Relaxed structures from a DFT study of an adatom of Au on the S face on free-standing monolayer MoSSe (Janus 2H)

They can include metastable forms and reference structures, such as a clean host or a free molecule. Learned potentials proposed many of the starting structures, and made any amorphous part.

A slab (AuMo36S36Se36, charge -2, net moment 3 μB), relaxed in r2SCAN+rVV10:
109
Lattice="19.4219 0 0 -9.7109 16.8198 0 0 0 19" pbc="T T F"
Se 0.002 1.871 6.755
Se 3.237 1.869 6.755
Se 6.474 1.869 6.752
Se 9.712 1.869 6.752
Se 12.949 1.869 6.755
Se 16.185 1.871 6.755
Se -1.618 4.671 6.756
Se 1.619 4.673 6.754
Se 4.856 4.672 6.752
Se 8.093 4.672 6.751
Se 11.33 4.672 6.752
Se 14.567 4.673 6.754
Se -3.236 7.475 6.753
Se 0 7.475 6.753
Se 3.237 7.476 6.752
Se 6.475 7.475 6.752
Se 9.712 7.475 6.752
Se 12.949 7.475 6.752
Se -4.855 10.279 6.752
Se -1.618 10.279 6.752
Se 1.619 10.279 6.753
Se 4.855 10.278 6.754
Se 8.093 10.279 6.755
Se 11.331 10.278 6.754
Se -6.474 13.082 6.755
Se -3.236 13.082 6.752
Se 0.001 13.082 6.753
Se 3.239 13.083 6.756
Se 6.473 13.08 6.755
Se 9.713 13.08 6.755
Se -8.089 15.885 6.755
Se -4.854 15.885 6.754
Se -1.618 15.885 6.752
Se 1.619 15.885 6.754
Se 4.853 15.885 6.755
Se 8.093 15.885 6.764
Mo 0.012 0.006 8.443
Mo 3.24 0 8.442
Mo 6.476 0 8.439
Mo 9.71 0 8.439
Mo 12.946 0 8.442
Mo 16.174 0.006 8.444
Mo -1.618 2.803 8.444
Mo 1.62 2.805 8.442
Mo 4.857 2.804 8.439
Mo 8.093 2.803 8.438
Mo 11.329 2.804 8.439
Mo 14.566 2.805 8.442
Mo -3.236 5.608 8.441
Mo 0 5.608 8.441
Mo 3.239 5.607 8.439
Mo 6.474 5.607 8.438
Mo 9.712 5.607 8.438
Mo 12.947 5.607 8.439
Mo -4.855 8.41 8.439
Mo -1.618 8.41 8.439
Mo 1.619 8.41 8.439
Mo 4.856 8.408 8.439
Mo 8.093 8.408 8.439
Mo 11.33 8.408 8.439
Mo -6.472 11.213 8.44
Mo -3.236 11.213 8.439
Mo 0.001 11.213 8.439
Mo 3.236 11.213 8.441
Mo 6.473 11.211 8.442
Mo 9.713 11.211 8.442
Mo -8.092 14.017 8.443
Mo -4.854 14.015 8.44
Mo -1.618 14.016 8.439
Mo 1.618 14.015 8.441
Mo 4.856 14.017 8.444
Mo 8.093 14.003 8.443
S 8.093 15.885 9.93
S 0.004 1.873 9.963
S 3.24 1.87 9.959
S 6.476 1.869 9.957
S 9.711 1.869 9.957
S 12.946 1.87 9.959
S 16.182 1.873 9.963
S -1.618 4.673 9.959
S 1.62 4.675 9.958
S 4.857 4.673 9.957
S 8.093 4.672 9.956
S 11.329 4.673 9.957
S 14.566 4.675 9.958
S -3.236 7.476 9.958
S 0 7.476 9.958
S 3.237 7.476 9.957
S 6.475 7.474 9.957
S 9.712 7.474 9.957
S 12.949 7.476 9.957
S -4.854 10.278 9.957
S -1.618 10.279 9.957
S 1.618 10.278 9.958
S 4.854 10.276 9.958
S 8.093 10.276 9.958
S 11.332 10.276 9.958
S -6.472 13.081 9.959
S -3.236 13.081 9.957
S 0 13.081 9.957
S 3.236 13.081 9.959
S 6.472 13.077 9.963
S 9.714 13.077 9.963
S -8.086 15.886 9.963
S -4.851 15.885 9.958
S -1.618 15.885 9.957
S 1.616 15.885 9.958
S 4.85 15.886 9.963
Au 8.092 15.89 12.249

A slab (AuMo36S36Se36, net moment 1 μB), relaxed in HSE06:
109
Lattice="19.289 0 0 -9.6445 16.7047 0 0 0 19" pbc="T T F"
Se 0 1.87 6.722
Se 3.215 1.872 6.72
Se 6.43 1.872 6.719
Se 9.645 1.872 6.719
Se 12.859 1.872 6.719
Se 16.074 1.872 6.72
Se -1.607 4.656 6.72
Se 1.607 4.656 6.72
Se 4.822 4.657 6.72
Se 8.037 4.657 6.719
Se 11.252 4.657 6.719
Se 14.467 4.657 6.719
Se -3.215 7.441 6.72
Se 0 7.441 6.72
Se 3.215 7.441 6.721
Se 6.43 7.441 6.721
Se 9.644 7.44 6.722
Se 12.859 7.441 6.721
Se -4.824 10.226 6.723
Se -1.608 10.225 6.721
Se 1.608 10.225 6.721
Se 4.825 10.226 6.723
Se 8.039 10.225 6.725
Se 11.25 10.225 6.725
Se -6.431 13.01 6.724
Se -3.215 13.009 6.721
Se 0 13.009 6.72
Se 3.215 13.009 6.721
Se 6.431 13.01 6.725
Se 9.645 13.009 6.725
Se -8.036 15.791 6.724
Se -4.822 15.793 6.721
Se -1.607 15.793 6.719
Se 1.607 15.793 6.719
Se 4.822 15.793 6.721
Se 8.036 15.791 6.724
Mo 0 0.016 8.407
Mo 3.218 0.018 8.404
Mo 6.431 0.017 8.402
Mo 9.644 0.016 8.401
Mo 12.858 0.017 8.402
Mo 16.071 0.018 8.404
Mo -1.608 2.8 8.403
Mo 1.608 2.8 8.403
Mo 4.823 2.801 8.402
Mo 8.037 2.8 8.401
Mo 11.252 2.8 8.401
Mo 14.466 2.801 8.402
Mo -3.215 5.585 8.402
Mo 0 5.584 8.402
Mo 3.215 5.585 8.402
Mo 6.429 5.584 8.402
Mo 9.644 5.583 8.402
Mo 12.86 5.584 8.402
Mo -4.823 8.369 8.404
Mo -1.607 8.369 8.403
Mo 1.608 8.369 8.403
Mo 4.823 8.369 8.404
Mo 8.037 8.365 8.405
Mo 11.252 8.365 8.405
Mo -6.43 11.153 8.407
Mo -3.215 11.153 8.404
Mo 0 11.153 8.402
Mo 3.215 11.153 8.404
Mo 6.43 11.153 8.407
Mo 9.645 11.152 8.41
Mo -8.036 13.938 8.409
Mo -4.819 13.938 8.405
Mo -1.607 13.937 8.402
Mo 1.607 13.937 8.402
Mo 4.819 13.938 8.405
Mo 8.037 13.938 8.409
S 0 1.874 9.92
S 3.216 1.874 9.919
S 6.43 1.873 9.918
S 9.644 1.872 9.917
S 12.859 1.873 9.918
S 16.073 1.874 9.919
S -1.607 4.657 9.918
S 1.607 4.657 9.918
S 4.822 4.656 9.918
S 8.037 4.655 9.918
S 11.252 4.655 9.918
S 14.467 4.656 9.918
S -3.214 7.44 9.919
S 0 7.441 9.918
S 3.215 7.44 9.919
S 6.429 7.438 9.92
S 9.645 7.437 9.92
S 12.86 7.438 9.92
S -4.821 10.224 9.92
S -1.607 10.225 9.919
S 1.607 10.225 9.919
S 4.821 10.224 9.921
S 8.035 10.219 9.924
S 11.254 10.219 9.924
S -6.424 13.01 9.924
S -3.212 13.009 9.919
S 0 13.009 9.918
S 3.212 13.009 9.92
S 6.424 13.01 9.924
S 9.645 13.011 9.915
S -8.034 15.798 9.924
S -4.819 15.795 9.92
S -1.607 15.793 9.918
S 1.607 15.793 9.918
S 4.819 15.795 9.92
S 8.034 15.798 9.924
Au 9.656 13.063 12.281

A slab (AuMo36S36Se36, charge -1, net moment 2 μB), relaxed in HSE06:
109
Lattice="19.289 0 0 -9.6445 16.7047 0 0 0 19" pbc="T T F"
Se 0 1.854 6.723
Se 3.216 1.854 6.723
Se 6.43 1.856 6.718
Se 9.645 1.856 6.715
Se 12.861 1.856 6.715
Se 16.075 1.856 6.719
Se -1.607 4.64 6.717
Se 1.608 4.637 6.72
Se 4.823 4.639 6.717
Se 8.038 4.64 6.715
Se 11.252 4.64 6.714
Se 14.467 4.64 6.715
Se -3.215 7.425 6.715
Se 0 7.424 6.716
Se 3.215 7.423 6.716
Se 6.429 7.424 6.715
Se 9.644 7.424 6.715
Se 12.86 7.425 6.715
Se -4.823 10.209 6.718
Se -1.608 10.21 6.716
Se 1.607 10.209 6.715
Se 4.823 10.209 6.716
Se 8.037 10.208 6.718
Se 11.251 10.209 6.719
Se -6.432 12.993 6.723
Se -3.218 12.995 6.72
Se -0.001 12.993 6.716
Se 3.216 12.993 6.716
Se 6.432 12.994 6.72
Se 9.645 12.992 6.724
Se -8.038 15.776 6.73
Se -4.823 15.777 6.723
Se -1.607 15.777 6.717
Se 1.608 15.777 6.715
Se 4.823 15.776 6.718
Se 8.038 15.778 6.724
Mo 3.219 0.003 8.407
Mo 6.433 0.001 8.401
Mo 9.646 0 8.395
Mo 12.859 0 8.396
Mo 16.072 0 8.402
Mo 19.285 0.003 8.407
Mo -1.608 2.787 8.401
Mo 1.608 2.783 8.404
Mo 4.825 2.786 8.398
Mo 8.039 2.785 8.396
Mo 11.253 2.784 8.396
Mo 14.466 2.785 8.395
Mo -3.215 5.569 8.397
Mo 0 5.569 8.396
Mo 3.216 5.568 8.397
Mo 6.431 5.569 8.396
Mo 9.645 5.568 8.394
Mo 12.86 5.568 8.395
Mo -4.822 8.352 8.395
Mo -1.607 8.353 8.396
Mo 1.607 8.352 8.396
Mo 4.822 8.352 8.395
Mo 8.037 8.351 8.396
Mo 11.252 8.351 8.397
Mo -6.43 11.133 8.401
Mo -3.215 11.137 8.399
Mo 0 11.137 8.395
Mo 3.214 11.136 8.396
Mo 6.43 11.135 8.399
Mo 9.643 11.133 8.399
Mo -4.823 13.921 8.402
Mo -1.607 13.921 8.398
Mo 1.608 13.92 8.397
Mo 4.822 13.92 8.397
Mo 8.037 13.921 8.404
Mo 11.251 13.915 8.409
S -0.004 1.861 9.918
S 3.221 1.862 9.917
S 6.433 1.86 9.911
S 9.646 1.855 9.908
S 12.86 1.857 9.909
S 16.07 1.86 9.912
S -1.607 4.644 9.911
S 1.607 4.644 9.911
S 4.824 4.642 9.91
S 8.04 4.641 9.908
S 11.252 4.641 9.907
S 14.466 4.64 9.908
S -3.215 7.426 9.909
S 0 7.424 9.909
S 3.216 7.425 9.909
S 6.428 7.425 9.909
S 9.644 7.421 9.908
S 12.861 7.423 9.908
S -4.821 10.204 9.911
S -1.605 10.209 9.909
S 1.606 10.209 9.908
S 4.821 10.206 9.909
S 8.036 10.205 9.911
S 11.25 10.205 9.912
S -6.425 12.986 9.918
S -3.214 12.993 9.912
S 0 12.991 9.909
S 3.215 12.992 9.909
S 6.426 12.992 9.912
S 9.64 12.984 9.918
S -8.037 15.778 9.907
S -4.815 15.776 9.917
S -1.602 15.777 9.91
S 1.607 15.778 9.909
S 4.818 15.775 9.911
S 8.031 15.777 9.918
Au -8.03 15.8 12.286

A slab (AuMo36S36Se36, charge +1), relaxed in rev-vdW-DF2:
109
Lattice="19.416 0 0 -9.708 16.8147 0 0 0 19" pbc="T T F"
Se 0.005 1.876 6.798
Se 3.237 1.869 6.797
Se 6.473 1.87 6.788
Se 9.708 1.87 6.789
Se 12.944 1.869 6.797
Se 16.177 1.875 6.799
Se -1.618 4.671 6.794
Se 1.621 4.673 6.792
Se 4.856 4.67 6.788
Se 8.091 4.671 6.787
Se 11.325 4.67 6.788
Se 14.56 4.673 6.792
Se -3.236 7.473 6.788
Se 0.001 7.473 6.788
Se 3.238 7.473 6.787
Se 6.474 7.472 6.788
Se 9.707 7.472 6.788
Se 12.943 7.473 6.788
Se -4.854 10.276 6.788
Se -1.618 10.276 6.787
Se 1.619 10.276 6.788
Se 4.853 10.273 6.792
Se 8.09 10.274 6.797
Se 11.327 10.273 6.792
Se -6.471 13.078 6.795
Se -3.235 13.079 6.788
Se 0.001 13.079 6.788
Se 3.236 13.079 6.795
Se 6.467 13.07 6.798
Se 9.713 13.07 6.798
Se -8.081 15.88 6.797
Se -4.85 15.882 6.792
Se -1.618 15.882 6.788
Se 1.615 15.882 6.793
Se 4.846 15.881 6.799
Se 8.09 15.88 6.826
Mo 0.03 0.016 8.514
Mo 3.244 -0.001 8.506
Mo 6.475 0.003 8.497
Mo 9.705 0.002 8.498
Mo 12.936 -0.001 8.508
Mo 16.152 0.017 8.515
Mo -1.618 2.804 8.508
Mo 1.621 2.81 8.507
Mo 4.857 2.804 8.499
Mo 8.091 2.804 8.496
Mo 11.324 2.804 8.5
Mo 14.56 2.81 8.507
Mo -3.237 5.607 8.499
Mo 0.002 5.606 8.499
Mo 3.24 5.606 8.497
Mo 6.474 5.604 8.496
Mo 9.707 5.604 8.496
Mo 12.941 5.607 8.497
Mo -4.855 8.407 8.495
Mo -1.618 8.407 8.495
Mo 1.619 8.407 8.495
Mo 4.855 8.404 8.497
Mo 8.09 8.404 8.5
Mo 11.325 8.404 8.497
Mo -6.471 11.208 8.499
Mo -3.236 11.21 8.495
Mo 0 11.21 8.495
Mo 3.235 11.208 8.499
Mo 6.467 11.204 8.507
Mo 9.713 11.203 8.507
Mo -8.088 14.011 8.507
Mo -4.851 14.013 8.499
Mo -1.618 14.014 8.495
Mo 1.616 14.013 8.499
Mo 4.853 14.011 8.508
Mo 8.09 13.978 8.514
S 0.01 1.884 10.041
S 3.244 1.873 10.037
S 6.476 1.87 10.032
S 9.705 1.87 10.032
S 12.937 1.874 10.037
S 16.172 1.885 10.041
S -1.618 4.678 10.035
S 1.623 4.682 10.034
S 4.858 4.673 10.032
S 8.09 4.671 10.03
S 11.323 4.673 10.032
S 14.558 4.682 10.035
S -3.236 7.476 10.03
S 0 7.476 10.03
S 3.237 7.473 10.031
S 6.472 7.469 10.032
S 9.709 7.469 10.032
S 12.944 7.474 10.031
S -4.851 10.274 10.03
S -1.618 10.276 10.028
S 1.616 10.274 10.031
S 4.848 10.266 10.035
S 8.09 10.266 10.037
S 11.333 10.266 10.035
S -6.465 13.075 10.035
S -3.233 13.077 10.03
S -0.002 13.077 10.031
S 3.23 13.075 10.036
S 6.463 13.062 10.041
S 9.718 13.062 10.041
S -8.071 15.88 10.041
S -4.842 15.88 10.034
S -1.618 15.881 10.031
S 1.606 15.88 10.035
S 4.836 15.88 10.041
S 8.091 15.88 9.961
Au 8.093 15.88 12.213

A slab (AuMo81S81Se81, charge +1), relaxed in r2SCAN+rVV10:
244
Lattice="29.1328 0 0 -14.5664 25.2298 0 0 0 19" pbc="T T F"
Se 0.007 1.88 6.83
Se 3.241 1.872 6.834
Se 6.478 1.872 6.827
Se 9.713 1.871 6.825
Se 12.948 1.87 6.824
Se 16.182 1.871 6.824
Se 19.418 1.872 6.825
Se 22.655 1.872 6.832
Se 25.891 1.88 6.829
Se -1.618 4.675 6.83
Se 1.624 4.678 6.829
Se 4.86 4.674 6.827
Se 8.096 4.674 6.826
Se 11.33 4.673 6.825
Se 14.565 4.673 6.824
Se 17.8 4.674 6.824
Se 21.036 4.674 6.825
Se 24.273 4.678 6.828
Se -3.238 7.477 6.825
Se 0.001 7.477 6.826
Se 3.24 7.478 6.826
Se 6.477 7.476 6.825
Se 9.713 7.476 6.825
Se 12.948 7.475 6.824
Se 16.183 7.476 6.824
Se 19.419 7.477 6.824
Se 22.656 7.478 6.825
Se -4.856 10.28 6.825
Se -1.618 10.28 6.825
Se 1.62 10.279 6.825
Se 4.857 10.279 6.825
Se 8.094 10.278 6.824
Se 11.33 10.277 6.824
Se 14.566 10.277 6.824
Se 17.802 10.278 6.824
Se 21.039 10.279 6.824
Se -6.474 13.082 6.825
Se -3.237 13.082 6.825
Se 0 13.082 6.825
Se 3.237 13.082 6.825
Se 6.474 13.08 6.824
Se 9.711 13.079 6.824
Se 12.948 13.078 6.824
Se 16.185 13.079 6.824
Se 19.422 13.081 6.824
Se -8.092 15.884 6.825
Se -4.855 15.885 6.825
Se -1.618 15.885 6.826
Se 1.618 15.885 6.825
Se 4.855 15.884 6.824
Se 8.092 15.881 6.824
Se 11.33 15.88 6.825
Se 14.566 15.88 6.825
Se 17.804 15.881 6.824
Se -9.71 18.687 6.825
Se -6.473 18.688 6.825
Se -3.237 18.689 6.825
Se 0 18.689 6.825
Se 3.236 18.688 6.824
Se 6.473 18.687 6.824
Se 9.709 18.682 6.827
Se 12.948 18.683 6.832
Se 16.187 18.682 6.828
Se -11.326 21.491 6.83
Se -8.09 21.492 6.826
Se -4.854 21.493 6.825
Se -1.619 21.493 6.825
Se 1.617 21.493 6.824
Se 4.853 21.492 6.824
Se 8.09 21.491 6.828
Se 11.323 21.481 6.827
Se 14.574 21.48 6.828
Se -12.934 24.295 6.829
Se -9.704 24.297 6.829
Se -6.47 24.297 6.826
Se -3.236 24.297 6.825
Se -0.001 24.297 6.824
Se 3.233 24.297 6.824
Se 6.467 24.297 6.827
Se 9.699 24.295 6.828
Se 12.949 24.296 6.852
Mo 0.032 0.017 8.523
Mo 3.246 -0.001 8.524
Mo 6.479 0.003 8.518
Mo 9.713 0.002 8.516
Mo 12.948 0.002 8.516
Mo 16.183 0.002 8.515
Mo 19.417 0.003 8.516
Mo 22.65 -0.001 8.523
Mo 25.866 0.018 8.523
Mo -1.618 2.805 8.523
Mo 1.622 2.812 8.525
Mo 4.861 2.806 8.52
Mo 8.096 2.805 8.517
Mo 11.331 2.805 8.516
Mo 14.566 2.805 8.515
Mo 17.8 2.806 8.515
Mo 21.036 2.806 8.518
Mo 24.275 2.812 8.523
Mo -3.239 5.609 8.518
Mo 0.002 5.609 8.519
Mo 3.242 5.61 8.518
Mo 6.478 5.608 8.517
Mo 9.713 5.608 8.516
Mo 12.948 5.607 8.516
Mo 16.183 5.608 8.515
Mo 19.419 5.608 8.515
Mo 22.654 5.61 8.517
Mo -4.857 8.411 8.516
Mo -1.618 8.41 8.516
Mo 1.62 8.41 8.516
Mo 4.858 8.411 8.516
Mo 8.095 8.41 8.516
Mo 11.33 8.41 8.516
Mo 14.566 8.41 8.515
Mo 17.802 8.41 8.515
Mo 21.038 8.411 8.515
Mo -6.475 11.213 8.515
Mo -3.237 11.213 8.516
Mo 0.001 11.213 8.516
Mo 3.238 11.213 8.516
Mo 6.476 11.212 8.516
Mo 9.712 11.212 8.515
Mo 12.948 11.211 8.515
Mo 16.184 11.212 8.515
Mo 19.42 11.212 8.515
Mo -8.093 14.016 8.515
Mo -4.856 14.016 8.516
Mo -1.618 14.016 8.516
Mo 1.619 14.016 8.516
Mo 4.857 14.016 8.515
Mo 8.093 14.014 8.515
Mo 11.33 14.013 8.515
Mo 14.566 14.013 8.515
Mo 17.803 14.014 8.515
Mo -9.711 16.818 8.515
Mo -6.475 16.82 8.516
Mo -3.237 16.82 8.516
Mo 0 16.82 8.516
Mo 3.238 16.82 8.515
Mo 6.475 16.818 8.515
Mo 9.711 16.814 8.516
Mo 12.948 16.814 8.518
Mo 16.185 16.814 8.517
Mo -11.328 19.62 8.518
Mo -8.092 19.623 8.516
Mo -4.855 19.624 8.516
Mo -1.618 19.624 8.516
Mo 1.619 19.624 8.515
Mo 4.856 19.623 8.515
Mo 8.091 19.62 8.516
Mo 11.324 19.616 8.522
Mo 14.572 19.616 8.523
Mo -12.946 22.426 8.522
Mo -9.707 22.427 8.519
Mo -6.472 22.428 8.516
Mo -3.237 22.428 8.516
Mo 0 22.428 8.515
Mo 3.236 22.428 8.515
Mo 6.471 22.428 8.517
Mo 9.71 22.426 8.521
Mo 12.948 22.39 8.522
S 0.008 1.881 10.045
S 3.245 1.874 10.044
S 6.48 1.872 10.042
S 9.714 1.871 10.04
S 12.948 1.87 10.039
S 16.183 1.871 10.038
S 19.416 1.872 10.04
S 22.651 1.874 10.042
S 25.888 1.882 10.045
S -1.619 4.678 10.041
S 1.624 4.683 10.043
S 4.861 4.676 10.042
S 8.096 4.674 10.04
S 11.331 4.673 10.04
S 14.566 4.673 10.039
S 17.8 4.674 10.039
S 21.035 4.676 10.04
S 24.272 4.683 10.041
S -3.238 7.479 10.04
S 0.001 7.479 10.04
S 3.241 7.479 10.04
S 6.477 7.477 10.04
S 9.713 7.476 10.04
S 12.948 7.476 10.039
S 16.184 7.476 10.039
S 19.419 7.477 10.038
S 22.655 7.479 10.038
S -4.857 10.279 10.038
S -1.619 10.279 10.039
S 1.62 10.279 10.039
S 4.858 10.279 10.039
S 8.094 10.278 10.039
S 11.33 10.278 10.039
S 14.566 10.277 10.039
S 17.802 10.278 10.038
S 21.038 10.279 10.038
S -6.475 13.082 10.038
S -3.237 13.082 10.039
S 0.001 13.082 10.039
S 3.238 13.082 10.039
S 6.475 13.081 10.038
S 9.711 13.079 10.038
S 12.948 13.078 10.039
S 16.185 13.079 10.038
S 19.421 13.08 10.038
S -8.093 15.884 10.038
S -4.856 15.885 10.039
S -1.618 15.885 10.039
S 1.619 15.885 10.039
S 4.856 15.884 10.038
S 8.091 15.881 10.038
S 11.329 15.879 10.04
S 14.567 15.879 10.04
S 17.804 15.881 10.039
S -9.709 18.686 10.039
S -6.474 18.688 10.039
S -3.237 18.689 10.039
S 0 18.689 10.039
S 3.237 18.689 10.038
S 6.472 18.686 10.038
S 9.705 18.679 10.04
S 12.947 18.679 10.042
S 16.191 18.678 10.041
S -11.324 21.489 10.041
S -8.089 21.491 10.04
S -4.854 21.493 10.039
S -1.618 21.493 10.039
S 1.618 21.493 10.038
S 4.853 21.492 10.038
S 8.087 21.489 10.04
S 11.322 21.478 10.044
S 14.573 21.478 10.044
S -12.932 24.295 10.045
S -9.699 24.295 10.042
S -6.469 24.296 10.04
S -3.235 24.297 10.039
S -0.001 24.297 10.038
S 3.233 24.297 10.038
S 6.462 24.295 10.041
S 9.696 24.296 10.043
S 12.949 24.294 9.954
Au 12.953 24.297 12.176

A slab (AuMo36S36Se36, net moment 1 μB), relaxed in rev-vdW-DF2:
109
Lattice="19.416 0 0 -9.708 16.8147 0 0 0 19" pbc="T T F"
Se -0.001 1.869 6.731
Se 3.237 1.869 6.73
Se 6.473 1.869 6.73
Se 9.708 1.868 6.729
Se 12.944 1.868 6.73
Se 16.18 1.869 6.731
Se -1.618 4.671 6.731
Se 1.618 4.67 6.733
Se 4.854 4.672 6.731
Se 8.09 4.671 6.729
Se 11.326 4.671 6.729
Se 14.562 4.671 6.73
Se -3.236 7.473 6.731
Se 0 7.473 6.732
Se 3.236 7.473 6.732
Se 6.472 7.473 6.731
Se 9.708 7.473 6.73
Se 12.944 7.473 6.73
Se -4.853 10.275 6.731
Se -1.618 10.276 6.732
Se 1.618 10.276 6.732
Se 4.854 10.276 6.732
Se 8.089 10.275 6.731
Se 11.326 10.275 6.73
Se -6.471 13.077 6.73
Se -3.236 13.078 6.732
Se 0 13.078 6.732
Se 3.236 13.078 6.732
Se 6.473 13.079 6.733
Se 9.708 13.077 6.73
Se -8.09 15.88 6.723
Se -4.853 15.88 6.729
Se -1.617 15.88 6.73
Se 1.618 15.88 6.73
Se 4.854 15.88 6.731
Se 8.089 15.881 6.731
Mo 0.001 0 8.438
Mo 3.237 0 8.436
Mo 6.475 0.001 8.437
Mo 9.709 0 8.437
Mo 12.944 0 8.437
Mo 16.177 0.001 8.439
Mo -1.621 2.804 8.439
Mo 1.618 2.801 8.44
Mo 4.857 2.804 8.438
Mo 8.091 2.803 8.437
Mo 11.326 2.802 8.436
Mo 14.561 2.803 8.437
Mo -3.236 5.605 8.438
Mo 0 5.604 8.439
Mo 3.236 5.605 8.439
Mo 6.473 5.605 8.437
Mo 9.708 5.605 8.436
Mo 12.944 5.605 8.436
Mo -4.854 8.407 8.437
Mo -1.618 8.407 8.439
Mo 1.618 8.407 8.439
Mo 4.854 8.407 8.439
Mo 8.09 8.407 8.437
Mo 11.326 8.406 8.437
Mo -6.471 11.206 8.438
Mo -3.236 11.21 8.439
Mo 0 11.21 8.439
Mo 3.236 11.21 8.439
Mo 6.473 11.21 8.439
Mo 9.708 11.206 8.438
Mo -8.089 14.012 8.436
Mo -4.855 14.013 8.439
Mo -1.618 14.013 8.439
Mo 1.618 14.013 8.438
Mo 4.854 14.013 8.439
Mo 8.091 14.013 8.44
S -8.087 15.879 9.948
S -0.003 1.871 9.974
S 3.24 1.87 9.973
S 6.474 1.869 9.972
S 9.709 1.869 9.97
S 12.943 1.869 9.971
S 16.178 1.87 9.972
S -1.619 4.672 9.973
S 1.618 4.67 9.973
S 4.855 4.671 9.972
S 8.091 4.671 9.971
S 11.326 4.671 9.97
S 14.561 4.671 9.971
S -3.236 7.473 9.972
S 0 7.473 9.973
S 3.237 7.473 9.973
S 6.473 7.473 9.972
S 9.708 7.472 9.971
S 12.944 7.472 9.971
S -4.854 10.274 9.973
S -1.618 10.275 9.973
S 1.618 10.276 9.973
S 4.855 10.275 9.973
S 8.09 10.274 9.973
S 11.326 10.273 9.972
S -6.471 13.074 9.974
S -3.236 13.078 9.973
S 0 13.079 9.973
S 3.236 13.079 9.973
S 6.473 13.078 9.973
S 9.708 13.074 9.974
S -4.85 15.882 9.973
S -1.616 15.881 9.972
S 1.618 15.881 9.972
S 4.853 15.881 9.973
S 8.086 15.882 9.974
Au -8.009 15.85 12.277
